Monoclinic RaIrPtSe2O4 from first principles

RaIrPtSe2O4 was derived from RaIrPtO6 (P312; itself a constructed crystal) by replacing 33.3% of the O by Se in an ordered pattern.

How was it computed?
We optimised the atoms and lattice with plane-wave r2SCAN in VASP, keeping the symmetry. For comparison we relaxed it with PBEsol (VASP).

Computing times, on virtual CPUs of a shared Intel Xeon server
Method | k-points | One run
r2SCAN (VASP) | 7×7×6 | 2.5 min on 8 CPUs
PBEsol (VASP) | 7×7×6 | 2.8 min on 4 CPUs
mBEEF (VASP) | 7×7×6 | 4.1 min on 4 CPUs
One run is the wall time to compute the 9-atom cell from scratch, at fixed geometry with those k-points, plus any analysis of its bands, orbitals and charges, which differs between methods.

The density of states is a broadened average over interpolated bands, and can be 20% or more from the value at the Fermi level itself.

Where are the atoms?
The crystal is monoclinic (C2). Its primitive cell in fractional coordinates:
a, b, c = 5.625, 5.625, 6.326 Å; α, β, γ = 94.8°, 94.8°, 118.56°
Se 0.38 0.0205 0.7371
Se 0.9795 0.62 0.2629
O 0.0307 0.3967 0.6541
O 0.6612 0.6171 0.6733
O 0.6033 0.9693 0.3459
O 0.3829 0.3388 0.3267
Ir 0.6808 0.3192 0.5
Pt 0.3519 0.6481 0.5
Ra 0.9296 0.0704 0

What does the calculation predict?
Formation energy (eV/atom): r2SCAN gives −0.910, PBEsol gives −0.848
Volume per atom (Å³): r2SCAN gives 19.27, PBEsol gives 18.62
Density of states within 0.4 eV of E_F (states/eV per atom): r2SCAN gives 0.68, PBEsol gives 0.72

It has no band gap in r2SCAN, and the states at the Fermi level are mainly Ir d and O p.

What is known of its stability?
Its r2SCAN energy of mixing from RaIrPtO6 and RaIrPtSe6 in the P312 structure is +128 meV/atom.